Relaxed structures from a DFT study of the Σ19 (532)[-111] symmetric tilt grain boundary in CsCl-type RuAl

They can include metastable forms and reference structures, such as a clean host or a free molecule. Learned potentials proposed many of the starting structures, and made any amorphous part.

One form of the boundary (50 Al and 50 Ru atoms), relaxed in r2SCAN:
100
Lattice="5.1668 0 0 1.7223 10.6167 0 0 0 24.6331" pbc="T T T"
Al 3.464 7.484 0.077
Ru 6.038 7.483 0.074
Ru 0.805 3.266 0.408
Al 3.382 3.271 0.409
Ru 2.596 9.706 1.044
Al 5.202 9.692 1.075
Ru 2.578 5.523 1.463
Al 5.163 5.534 1.461
Ru 2.49 1.278 1.842
Al 5.064 1.293 1.828
Al 1.748 7.775 2.513
Ru 4.327 7.77 2.511
Al 1.672 3.55 2.766
Ru 4.273 3.548 2.786
Al 3.49 9.921 3.559
Ru 6.074 9.968 3.614
Al 3.49 5.843 3.876
Ru 6.082 5.814 3.916
Al 3.278 1.579 4.104
Ru 0.729 1.589 4.215
Al 5.165 7.986 4.976
Ru 2.616 3.826 5.14
Al 5.178 3.868 5.077
Ru 2.615 8.01 5.09
Ru 4.375 1.731 6.321
Al 1.828 1.794 6.375
Ru 4.237 5.879 6.419
Al 1.642 5.959 6.397
Ru 4.351 10.043 6.511
Al 1.768 9.953 6.606
Ru 2.663 3.766 7.646
Al 5.225 3.738 7.707
Ru 2.682 7.885 7.783
Al 5.234 7.9 7.875
Ru 0.807 1.437 8.533
Al 3.368 1.446 8.617
Ru 0.961 5.687 8.894
Al 3.548 5.719 8.967
Al 3.532 9.815 9.264
Ru 6.107 9.839 9.259
Al 1.71 3.399 10.013
Ru 4.313 3.415 10
Al 1.798 7.642 10.308
Ru 4.374 7.644 10.319
Ru 2.562 1.156 10.934
Al 5.135 1.172 10.945
Ru 2.611 5.381 11.346
Al 5.199 5.393 11.347
Al 5.261 9.578 11.737
Ru 2.657 9.588 11.759
Ru 0.851 3.134 12.391
Al 3.425 3.133 12.393
Al 3.507 7.346 12.726
Ru 6.084 7.35 12.725
Al 1.687 0.925 13.392
Ru 4.294 0.911 13.361
Al 1.726 5.082 13.778
Ru 4.311 5.093 13.78
Al 1.825 9.324 14.144
Ru 4.399 9.339 14.159
Ru 2.562 2.847 14.828
Al 5.141 2.842 14.83
Ru 2.616 7.069 15.103
Al 5.217 7.067 15.082
Ru 0.815 0.649 15.931
Al 3.399 0.696 15.876
Ru 0.807 4.802 16.232
Al 3.399 4.773 16.192
Al 3.611 9.037 16.421
Ru 6.16 9.028 16.531
Al 1.724 2.631 17.293
Ru 4.274 2.607 17.406
Al 1.711 6.749 17.393
Ru 4.273 6.791 17.456
Ru 2.514 8.886 18.638
Ru 2.652 4.737 18.736
Al 5.247 4.658 18.714
Al 5.061 8.822 18.691
Ru 2.538 0.573 18.828
Al 5.121 0.664 18.923
Al 1.664 6.878 20.023
Ru 4.226 6.85 19.963
Ru 4.207 2.732 20.099
Al 1.655 2.717 20.192
Ru 6.082 9.18 20.85
Al 3.521 9.171 20.934
Ru 5.928 4.929 21.21
Al 3.341 4.898 21.284
Ru 0.782 0.777 21.576
Al 3.357 0.802 21.58
Ru 2.576 7.202 22.316
Al 5.179 7.218 22.33
Ru 2.515 2.973 22.636
Al 5.091 2.974 22.624
Al 1.754 9.445 23.262
Ru 4.327 9.461 23.25
Al 1.69 5.223 23.663
Ru 4.278 5.236 23.662
Al 1.628 1.039 24.053
Ru 4.232 1.029 24.076

One form of the boundary (50 Al and 50 Ru atoms), relaxed in r2SCAN:
100
Lattice="5.1668 0 0 1.7223 10.6167 0 0 0 24.6343" pbc="T T T"
Al 2.648 2.034 0.601
Ru 5.224 2.038 0.602
Ru 1.714 8.439 0.936
Al 4.288 8.438 0.933
Ru 1.797 4.276 1.567
Al 4.401 4.267 1.589
Ru 1.751 0.069 1.981
Al 4.339 0.082 1.98
Ru 3.425 6.461 2.393
Al 5.998 6.477 2.382
Al 0.938 2.331 3.019
Ru 3.514 2.332 3.007
Al 2.572 8.704 3.314
Ru 5.176 8.72 3.327
Al 2.671 4.504 4.062
Ru 5.247 4.528 4.065
Ru 0.101 0.376 4.433
Al 2.689 0.407 4.358
Al 4.231 6.751 4.711
Ru 1.671 6.742 4.795
Al 4.375 2.589 5.45
Ru 1.823 2.574 5.543
Al 6.087 9.044 5.621
Ru 3.525 9.073 5.681
Al 0.907 4.644 6.712
Ru 3.49 4.734 6.811
Ru 3.376 0.571 6.907
Al 0.781 0.65 6.93
Ru 5.237 7.037 7.008
Al 2.689 7.101 6.953
Ru 1.752 2.704 8.236
Ru 3.476 9.135 8.187
Al 4.302 2.679 8.349
Al 6.037 9.178 8.25
Ru 1.589 6.901 9.114
Al 4.138 6.891 9.224
Ru 5.219 0.508 9.411
Al 2.627 0.538 9.45
Ru 5.212 4.662 9.712
Al 2.628 4.616 9.767
Ru 5.133 8.86 10.541
Al 2.532 8.862 10.562
Al 0.885 2.469 10.813
Ru 3.464 2.464 10.815
Ru 3.35 6.589 11.485
Al 5.924 6.604 11.5
Ru 1.716 0.218 11.863
Al 4.301 0.23 11.865
Ru 1.733 4.4 12.283
Al 4.34 4.386 12.251
Ru 1.665 8.578 12.919
Al 4.241 8.583 12.918
Al 2.601 2.179 13.25
Ru 5.175 2.178 13.253
Ru 5.092 6.34 13.884
Al 2.488 6.35 13.907
Al 2.55 10.535 14.297
Ru 5.138 10.548 14.298
Al 0.891 4.14 14.699
Ru 3.464 4.155 14.71
Ru 3.375 8.285 15.324
Al 5.951 8.286 15.336
Ru 1.713 1.896 15.644
Al 4.317 1.913 15.631
Ru 1.642 6.089 16.383
Al 4.218 6.113 16.379
Al 4.2 10.209 16.675
Ru 6.788 10.241 16.75
Al 2.658 3.866 17.028
Ru 5.218 3.874 17.112
Al 2.514 8.027 17.767
Al 0.802 1.573 17.938
Ru 5.067 8.043 17.86
Ru 3.364 1.544 17.998
Al 5.982 5.973 19.029
Ru 3.399 5.883 19.128
Ru 3.513 10.046 19.224
Al 6.108 9.967 19.247
Al 4.2 3.515 19.271
Ru 1.652 3.579 19.325
Ru 3.413 1.482 20.504
Al 0.852 1.439 20.568
Ru 5.137 7.912 20.553
Al 2.587 7.938 20.667
Ru 5.3 3.716 21.431
Al 2.751 3.726 21.541
Ru 1.67 10.108 21.728
Al 4.262 10.079 21.767
Ru 1.677 5.954 22.029
Al 4.261 6.001 22.084
Ru 1.756 1.757 22.859
Al 4.357 1.755 22.879
Al 6.004 8.147 23.131
Ru 3.425 8.152 23.132
Al 0.965 4.013 23.817
Ru 3.539 4.027 23.802
Al 2.588 10.387 24.182
Ru 5.173 10.398 24.181
Al 2.549 6.23 24.568
Ru 5.156 6.216 24.6

One form of the boundary (48 Al and 48 Ru atoms), relaxed in r2SCAN:
96
Lattice="5.1668 0 0 1.7223 10.6167 0 0 0 23.7268" pbc="T T T"
Al 0.908 5.218 0.465
Ru 3.49 5.226 0.465
Al 0.923 1.026 0.93
Ru 3.497 1.021 0.942
Ru 5.247 7.481 1.445
Al 2.675 7.495 1.474
Al 2.576 3.229 1.847
Ru 5.163 3.221 1.867
Ru 1.797 9.732 2.392
Al 4.376 9.715 2.395
Ru 1.766 5.493 2.819
Al 4.338 5.488 2.803
Ru 1.809 1.284 3.458
Al 4.392 1.274 3.461
Al 6.171 7.818 3.806
Ru 3.578 7.788 3.896
Al 0.82 3.5 4.182
Ru 3.421 3.511 4.257
Al 2.659 9.996 4.865
Ru 5.279 9.973 4.966
Al 2.69 5.832 5.092
Ru 5.287 5.863 5.146
Al 2.654 1.456 6.056
Ru 5.243 1.523 6.221
Al 4.438 3.887 6.41
Ru 1.66 8.001 6.355
Al 4.235 8.079 6.39
Ru 1.817 3.835 6.481
Ru 5.19 5.939 7.643
Al 2.586 6.004 7.705
Ru 5.179 10.158 7.676
Al 2.558 10.111 7.818
Ru 3.297 3.709 8.56
Al 0.684 3.681 8.681
Ru 3.492 7.95 8.861
Al 6.065 7.983 8.894
Ru 1.762 1.455 9.199
Al 4.333 1.422 9.263
Ru 1.686 5.669 9.978
Al 4.255 5.677 9.999
Ru 1.72 9.893 10.308
Al 4.299 9.887 10.324
Al 2.471 3.391 10.943
Ru 5.057 3.385 10.931
Al 2.589 7.669 11.303
Ru 5.167 7.655 11.309
Al 0.86 1.183 11.776
Ru 3.426 1.184 11.788
Ru 3.399 5.391 12.328
Al 5.981 5.399 12.328
Ru 3.392 9.596 12.805
Al 5.966 9.59 12.794
Ru 1.642 3.135 13.309
Al 4.214 3.122 13.338
Ru 1.726 7.395 13.73
Al 4.313 7.388 13.71
Al 2.513 0.902 14.259
Ru 5.092 0.885 14.255
Al 2.551 5.129 14.667
Ru 5.123 5.124 14.683
Al 2.497 9.342 15.324
Ru 5.08 9.332 15.321
Al 0.719 2.799 15.669
Ru 3.311 2.829 15.759
Al 6.069 7.117 16.045
Ru 3.468 7.106 16.12
Al 4.23 0.621 16.728
Ru 1.61 0.644 16.829
Ru 1.602 4.754 17.009
Al 4.199 4.785 16.955
Al 4.235 9.161 17.92
Ru 1.646 9.094 18.084
Ru 5.229 2.616 18.218
Al 2.654 2.538 18.253
Al 2.451 6.73 18.273
Ru 5.072 6.781 18.345
Ru 1.71 0.459 19.539
Ru 1.699 4.678 19.507
Al 4.303 4.613 19.568
Al 4.331 0.506 19.682
Ru 3.592 6.908 20.424
Al 6.205 6.936 20.544
Ru 3.397 2.666 20.724
Al 0.824 2.634 20.757
Al 2.556 9.194 21.126
Ru 5.128 9.162 21.062
Ru 5.203 4.948 21.842
Al 2.634 4.939 21.862
Al 2.59 0.73 22.188
Ru 5.169 0.724 22.172
Ru 1.832 7.232 22.794
Al 4.418 7.226 22.806
Al 4.3 2.948 23.167
Ru 1.722 2.962 23.172
Al 6.029 9.434 23.64
Ru 3.463 9.433 23.652

One form of the boundary (100 Al and 100 Ru atoms), relaxed in r2SCAN:
200
Lattice="10.3335 0 0 1.7223 10.6167 0 0 0 24.5981" pbc="T T T"
Al 2.634 6.222 0.004
Al 7.803 6.222 -0.002
Ru 10.401 6.2 0.011
Ru 5.245 6.222 0.05
Al 2.707 2.015 0.643
Ru 10.46 2.027 0.64
Ru 5.303 2.016 0.68
Al 7.898 2.035 0.665
Ru 1.807 8.44 0.999
Ru 6.984 8.432 1.033
Al 9.552 8.422 0.993
Al 4.402 8.442 1.069
Ru 1.878 4.278 1.608
Al 4.49 4.282 1.625
Ru 7.05 4.275 1.626
Al 9.641 4.258 1.62
Ru 7.014 0.046 2.039
Al 9.588 0.068 2.03
Al 4.415 0.026 2.067
Ru 1.817 0.063 2.077
Al 11.232 6.48 2.398
Ru 3.489 6.456 2.486
Al 6.078 6.487 2.464
Ru 8.685 6.463 2.45
Ru 3.632 2.337 3.018
Al 1.041 2.362 3.028
Al 6.226 2.306 3.069
Ru 8.788 2.315 3.067
Al 2.662 8.689 3.373
Al 7.861 8.713 3.427
Ru 10.467 8.71 3.444
Ru 5.23 8.705 3.593
Al 2.758 4.423 4.1
Ru 5.355 4.473 4.094
Al 7.934 4.488 4.096
Ru 10.493 4.522 4.112
Al 2.823 0.493 4.344
Al 7.924 0.414 4.412
Ru 0.189 0.406 4.507
Ru 5.356 0.397 4.503
Al 4.312 6.564 4.772
Ru 1.731 6.663 4.803
Ru 6.962 6.702 4.848
Al 9.479 6.725 4.784
Al 4.445 2.595 5.505
Al 9.604 2.617 5.518
Ru 1.865 2.526 5.588
Ru 7.062 2.61 5.632
Ru 11.623 9.03 5.794
Al 3.829 9.134 5.813
Al 6.456 9.076 5.763
Ru 8.957 9.058 5.796
Al 0.942 4.652 6.715
Al 6.104 4.79 6.734
Ru 3.523 4.708 6.844
Ru 3.375 0.577 6.913
Ru 8.688 4.742 6.861
Ru 5.191 7.229 6.924
Ru 8.515 0.636 6.965
Al 5.962 0.699 6.997
Al 2.669 7.067 6.98
Al 7.857 7.085 7.022
Al 0.744 0.651 7.073
Ru 10.419 7.012 7.107
Ru 3.315 9.124 8.192
Ru 1.672 2.723 8.283
Ru 6.82 2.778 8.297
Ru 8.519 9.148 8.257
Al 5.88 9.167 8.34
Al 11.097 9.222 8.256
Al 4.213 2.681 8.409
Al 9.37 2.708 8.43
Ru 1.526 6.911 9.157
Al 4.125 6.895 9.187
Ru 6.692 6.863 9.158
Al 9.226 6.892 9.282
Ru 5.125 0.507 9.441
Al 2.512 0.528 9.47
Al 7.685 0.569 9.492
Ru 10.254 0.553 9.489
Al 2.575 4.631 9.801
Ru 5.167 4.657 9.782
Ru 10.316 4.67 9.769
Al 7.744 4.632 9.862
Al 2.45 8.899 10.569
Ru 5.026 8.872 10.596
Al 7.59 8.855 10.624
Ru 10.207 8.875 10.554
Al 0.801 2.483 10.868
Ru 3.374 2.465 10.855
Al 5.954 2.455 10.894
Ru 8.531 2.472 10.898
Ru 3.281 6.605 11.48
Al 5.855 6.619 11.547
Ru 8.444 6.603 11.537
Al 11.013 6.627 11.538
Ru 1.631 0.231 11.906
Al 4.22 0.244 11.907
Ru 6.796 0.228 11.926
Al 9.37 0.222 11.926
Ru 1.655 4.417 12.31
Al 4.252 4.395 12.297
Ru 6.811 4.395 12.349
Al 9.422 4.395 12.303
Ru 1.596 8.59 12.939
Al 9.348 8.602 12.942
Al 4.158 8.582 12.964
Ru 6.752 8.601 12.979
Al 2.504 2.195 13.292
Ru 5.072 2.184 13.332
Ru 10.249 2.176 13.298
Al 7.653 2.175 13.368
Ru 5.006 6.342 13.925
Al 7.566 6.335 13.924
Ru 10.177 6.338 13.907
Al 2.415 6.358 13.919
Al 2.468 10.549 14.329
Ru 5.042 10.571 14.338
Al 7.64 10.59 14.366
Ru 10.239 10.553 14.376
Al 0.824 4.137 14.697
Ru 3.371 4.153 14.749
Al 5.978 4.13 14.764
Ru 8.567 4.161 14.785
Ru 8.424 8.28 15.317
Al 11.015 8.255 15.327
Ru 3.268 8.301 15.367
Al 5.83 8.311 15.368
Ru 1.589 1.907 15.743
Al 4.195 1.904 15.726
Al 9.393 1.927 15.672
Ru 6.826 1.912 15.892
Ru 1.562 6.094 16.411
Al 4.121 6.129 16.395
Ru 6.701 6.144 16.393
Al 9.297 6.194 16.399
Al 9.233 10.124 16.643
Al 4.132 10.202 16.711
Ru 6.7 10.219 16.802
Ru 11.867 10.211 16.806
Al 2.577 3.892 17.083
Ru 5.094 3.914 17.147
Ru 10.325 3.953 17.102
Al 7.744 4.053 17.071
Al 2.452 8 17.817
Al 7.61 8.022 17.804
Ru 4.994 8.007 17.931
Ru 10.191 8.091 17.887
Al 5.599 1.54 18.062
Al 8.227 1.483 18.112
Ru 0.433 1.587 18.093
Ru 3.099 1.559 18.095
Al 5.952 5.826 19.033
Al 11.114 5.964 19.014
Ru 8.533 5.909 19.143
Ru 6.865 3.388 19.223
Ru 3.368 5.875 19.16
Ru 8.681 10.04 19.213
Al 4.199 3.531 19.321
Al 9.387 3.55 19.279
Al 6.094 9.917 19.296
Ru 3.541 9.981 19.264
Ru 1.637 3.604 19.406
Al 11.311 9.966 19.373
Ru 8.741 1.492 20.491
Al 0.959 1.395 20.555
Al 6.176 1.45 20.639
Ru 3.537 1.469 20.556
Ru 5.236 7.838 20.596
Ru 10.384 7.894 20.583
Al 2.686 7.909 20.729
Al 7.843 7.936 20.708
Al 7.931 3.722 21.486
Ru 10.53 3.705 21.456
Ru 5.363 3.754 21.457
Al 2.829 3.724 21.581
Ru 6.931 10.109 21.74
Al 4.371 10.048 21.791
Ru 1.801 10.064 21.788
Al 9.544 10.089 21.769
Ru 1.74 5.947 22.068
Ru 6.889 5.959 22.081
Al 9.481 5.985 22.1
Al 4.311 5.985 22.161
Ru 1.849 1.741 22.853
Ru 7.03 1.745 22.895
Al 9.606 1.718 22.868
Al 4.465 1.761 22.923
Ru 3.525 8.145 23.197
Al 11.255 8.133 23.167
Al 6.102 8.162 23.193
Ru 8.682 8.152 23.154
Al 1.042 3.99 23.837
Ru 3.612 4.013 23.836
Al 6.2 3.997 23.846
Ru 8.775 4.012 23.779
Al 2.686 10.395 24.225
Ru 5.26 10.389 24.225
Al 7.836 10.373 24.206
Ru 10.425 10.385 24.205

One form of the boundary (50 Al and 50 Ru atoms), relaxed in r2SCAN:
100
Lattice="5.1668 0 0 1.7223 10.6167 0 0 0 24.75" pbc="T T T"
Al 2.427 7.511 0.059
Ru 4.993 7.509 0.05
Al 2.382 3.311 0.414
Ru 4.97 3.312 0.388
Al 4.145 9.71 1.045
Ru 6.711 9.721 1.013
Al 4.125 5.537 1.411
Ru 1.545 5.556 1.434
Al 4.012 1.35 1.698
Ru 1.439 1.324 1.813
Al 5.938 7.811 2.513
Ru 3.356 7.762 2.555
Al 0.675 3.603 2.787
Ru 3.29 3.583 2.839
Al 2.498 9.919 3.437
Ru 5.079 10.021 3.593
Al 2.442 5.842 3.805
Ru 5.068 5.873 3.901
Al 2.14 1.653 4.034
Ru 4.72 1.482 4.127
Ru 1.692 3.86 5.241
Al 4.253 3.899 5.189
Ru 1.598 8.064 5.202
Al 4.174 8.091 5.161
Ru 0.312 1.741 6.311
Al 2.917 1.708 6.393
Ru 5.366 5.927 6.443
Al 2.768 5.878 6.556
Ru 5.469 9.997 6.713
Al 2.859 10.032 6.907
Ru 3.674 3.686 7.604
Al 1.081 3.749 7.7
Ru 3.671 7.847 7.801
Al 6.263 7.856 7.911
Ru 1.879 1.407 8.567
Al 4.446 1.389 8.616
Ru 1.946 5.664 8.977
Al 4.525 5.656 8.966
Al 4.563 9.782 9.289
Ru 1.961 9.8 9.355
Al 2.756 3.389 10.004
Ru 5.342 3.386 10.008
Al 2.814 7.608 10.344
Ru 5.375 7.598 10.349
Ru 3.604 1.136 10.965
Al 1.008 1.16 10.966
Al 1.051 5.344 11.387
Ru 3.641 5.355 11.379
Al 6.305 9.543 11.783
Ru 3.716 9.569 11.766
Ru 1.896 3.107 12.425
Al 4.462 3.105 12.434
Ru 1.919 7.305 12.763
Al 4.507 7.306 12.789
Ru 0.178 0.896 13.388
Al 2.744 0.906 13.42
Al 2.764 5.079 13.786
Ru 5.344 5.061 13.809
Al 2.877 9.267 14.073
Ru 5.45 9.293 14.188
Al 0.952 2.806 14.888
Ru 3.533 2.855 14.93
Ru 3.599 7.034 15.214
Al 6.214 7.013 15.162
Al 4.391 0.698 15.812
Ru 1.81 0.596 15.968
Al 4.447 4.775 16.18
Ru 1.821 4.744 16.276
Al 4.749 8.963 16.409
Ru 2.169 9.135 16.501
Al 2.715 2.525 17.536
Ru 5.291 2.553 17.577
Al 2.636 6.718 17.564
Ru 5.197 6.757 17.616
Ru 6.577 8.876 18.686
Ru 1.523 4.69 18.818
Al 3.972 8.909 18.768
Al 4.121 4.739 18.931
Ru 1.42 0.619 19.088
Al 4.03 0.585 19.282
Ru 3.215 6.931 19.979
Al 5.808 6.868 20.075
Ru 3.218 2.769 20.176
Al 0.626 2.761 20.286
Ru 5.01 9.209 20.942
Al 2.443 9.228 20.991
Al 2.364 4.96 21.341
Ru 4.943 4.952 21.352
Al 2.326 0.835 21.664
Ru 4.928 0.817 21.73
Ru 1.547 7.23 22.383
Al 4.133 7.228 22.379
Ru 1.514 3.018 22.724
Al 4.075 3.009 22.719
Ru 3.285 9.481 23.34
Al 5.881 9.457 23.341
Ru 3.248 5.262 23.754
Al 5.838 5.272 23.762
Ru 3.173 1.048 24.141
Al 0.584 1.074 24.157

The cleaved cell (50 Al and 50 Ru atoms, net moment 0.5 μB), relaxed in r2SCAN:
100
Lattice="5.1668 0 0 1.7223 10.6167 0 0 0 37.6331" pbc="T T F"
Ru 4.257 1.669 6.985
Al 1.649 1.753 6.976
Al 1.579 5.884 7.396
Ru 4.193 5.92 7.478
Ru 4.425 10.193 7.816
Al 1.87 10.101 7.861
Ru 2.682 3.716 8.205
Al 5.241 3.665 8.337
Ru 2.741 7.841 8.634
Al 5.31 7.937 8.742
Ru 0.892 1.464 9.329
Al 3.466 1.481 9.353
Al 3.43 5.614 9.829
Ru 6.02 5.653 9.758
Al 3.514 9.842 10.209
Ru 6.097 9.851 10.214
Al 1.772 3.427 10.698
Ru 4.354 3.411 10.753
Al 1.8 7.615 11.119
Ru 4.366 7.612 11.149
Ru 2.603 1.193 11.725
Al 5.182 1.18 11.736
Ru 2.59 5.362 12.179
Al 5.179 5.374 12.19
Ru 2.642 9.574 12.613
Al 5.23 9.582 12.598
Ru 0.876 3.135 13.159
Al 3.456 3.134 13.182
Al 3.508 7.339 13.549
Ru 6.08 7.346 13.545
Al 1.702 0.924 14.185
Ru 4.306 0.914 14.173
Al 1.713 5.069 14.604
Ru 4.302 5.085 14.608
Al 1.821 9.321 14.984
Ru 4.398 9.339 14.994
Ru 2.574 2.84 15.636
Al 5.158 2.839 15.627
Ru 2.625 7.056 15.921
Al 5.226 7.062 15.904
Al 3.41 0.692 16.692
Ru 0.827 0.651 16.751
Al 3.404 4.759 17.021
Ru 0.814 4.789 17.057
Al 3.608 9.033 17.247
Ru 6.159 9.023 17.358
Al 1.73 2.626 18.115
Ru 4.278 2.593 18.242
Al 1.717 6.742 18.208
Ru 4.278 6.786 18.277
Al 5.247 4.652 19.534
Al 5.059 8.823 19.511
Ru 2.514 8.875 19.454
Ru 2.651 4.734 19.562
Ru 2.545 0.578 19.657
Al 5.13 0.652 19.778
Ru 4.225 6.849 20.779
Al 1.656 6.879 20.834
Ru 4.219 2.731 20.935
Al 1.668 2.718 21.022
Al 3.518 9.195 21.743
Ru 6.079 9.193 21.664
Ru 5.928 4.926 22.028
Al 3.34 4.9 22.115
Ru 0.79 0.799 22.421
Al 3.372 0.809 22.435
Ru 2.567 7.214 23.117
Al 5.169 7.224 23.134
Ru 2.518 2.979 23.48
Al 5.099 2.989 23.483
Al 1.741 9.469 24.07
Ru 4.317 9.48 24.062
Al 1.674 5.23 24.472
Ru 4.264 5.245 24.497
Ru 4.257 1.049 24.945
Al 1.66 1.058 24.937
Al 3.443 7.497 25.489
Ru 6.015 7.484 25.492
Ru 0.832 3.288 25.911
Al 3.417 3.279 25.898
Ru 2.591 9.729 26.47
Al 5.19 9.723 26.509
Ru 2.577 5.514 26.894
Al 5.165 5.534 26.942
Ru 2.576 1.337 27.375
Al 5.152 1.328 27.376
Al 1.676 7.728 27.832
Ru 4.262 7.761 27.892
Al 1.692 3.579 28.278
Ru 4.283 3.565 28.301
Al 3.533 10.038 28.875
Ru 6.131 9.959 28.992
Al 3.467 5.774 29.307
Ru 6.072 5.811 29.433
Al 3.509 1.592 29.738
Ru 0.904 1.673 29.786
Ru 2.433 8.034 30.172
Al 4.989 7.993 30.246
Ru 2.471 3.766 30.646
Al 5.032 3.845 30.657

The cleaved cell (50 Al and 50 Ru atoms, net moment 4.3 μB), relaxed in r2SCAN:
100
Lattice="5.1668 0 0 1.7223 10.6167 0 0 0 37.6331" pbc="T T F"
Al 5.604 4.014 6.654
Ru 2.976 4.006 6.77
Al 1.674 1.766 7.69
Ru 4.272 1.936 7.652
Ru 4.237 5.825 8.091
Al 1.643 5.984 8.13
Al 1.747 10.221 8.602
Ru 4.335 10.208 8.584
Ru 2.585 3.736 9.145
Al 5.151 3.717 9.266
Ru 2.708 7.937 9.384
Al 5.264 7.933 9.486
Ru 0.893 1.528 10.093
Al 3.467 1.492 10.09
Ru 6.051 5.691 10.526
Al 3.459 5.707 10.557
Al 3.469 9.887 10.977
Ru 6.053 9.889 10.98
Al 1.677 3.455 11.598
Ru 4.26 3.453 11.567
Al 1.776 7.67 11.88
Ru 4.344 7.654 11.927
Ru 2.578 1.218 12.503
Al 5.154 1.219 12.5
Ru 2.575 5.426 12.954
Al 5.16 5.419 12.96
Ru 2.61 9.615 13.393
Al 5.201 9.619 13.382
Ru 0.83 3.171 13.977
Al 3.409 3.176 13.982
Al 3.487 7.385 14.334
Ru 6.059 7.389 14.328
Ru 4.281 0.952 14.944
Al 1.68 0.953 14.958
Al 1.7 5.123 15.382
Ru 4.287 5.134 15.385
Al 1.786 9.363 15.776
Ru 4.362 9.373 15.79
Ru 2.538 2.878 16.409
Al 5.116 2.874 16.42
Ru 2.604 7.104 16.713
Al 5.209 7.114 16.696
Ru 0.804 0.687 17.502
Al 3.384 0.723 17.459
Ru 0.787 4.828 17.833
Al 3.371 4.793 17.783
Al 3.576 9.081 18.068
Ru 6.131 9.079 18.164
Al 1.69 2.643 18.882
Ru 4.239 2.629 18.993
Al 1.69 6.774 18.995
Ru 4.252 6.787 19.059
Al 5.242 4.636 20.317
Ru 2.647 4.721 20.329
Ru 2.509 8.838 20.294
Al 5.054 8.789 20.309
Ru 2.557 0.549 20.355
Al 5.142 0.647 20.391
Al 1.66 6.811 21.624
Ru 4.23 6.806 21.57
Ru 4.245 2.672 21.696
Al 1.7 2.675 21.792
Al 3.548 9.137 22.545
Ru 6.106 9.133 22.453
Ru 5.934 4.864 22.81
Al 3.351 4.834 22.881
Ru 0.782 0.745 23.165
Al 3.364 0.764 23.194
Ru 2.577 7.15 23.9
Al 5.18 7.157 23.924
Ru 2.528 2.93 24.271
Al 5.115 2.933 24.27
Al 1.758 9.412 24.842
Ru 4.336 9.42 24.843
Al 1.687 5.17 25.261
Ru 4.272 5.171 25.275
Al 1.663 1.007 25.688
Ru 4.257 0.998 25.695
Al 3.465 7.423 26.262
Ru 6.042 7.43 26.276
Ru 0.863 3.23 26.713
Al 3.453 3.225 26.746
Ru 2.612 9.663 27.219
Al 5.204 9.678 27.271
Al 5.17 5.448 27.695
Ru 2.592 5.46 27.687
Al 5.097 1.259 28.052
Ru 2.524 1.278 28.153
Al 1.737 7.707 28.633
Ru 4.327 7.701 28.631
Al 1.795 3.554 29.13
Ru 4.398 3.465 29.263
Al 3.511 9.898 29.624
Ru 6.112 9.98 29.74
Al 3.505 5.73 30.052
Ru 6.067 5.781 30.102
Ru 0.687 1.543 30.413
Al 3.237 1.533 30.519
Ru 2.533 7.921 30.979
Al 5.104 7.979 30.972
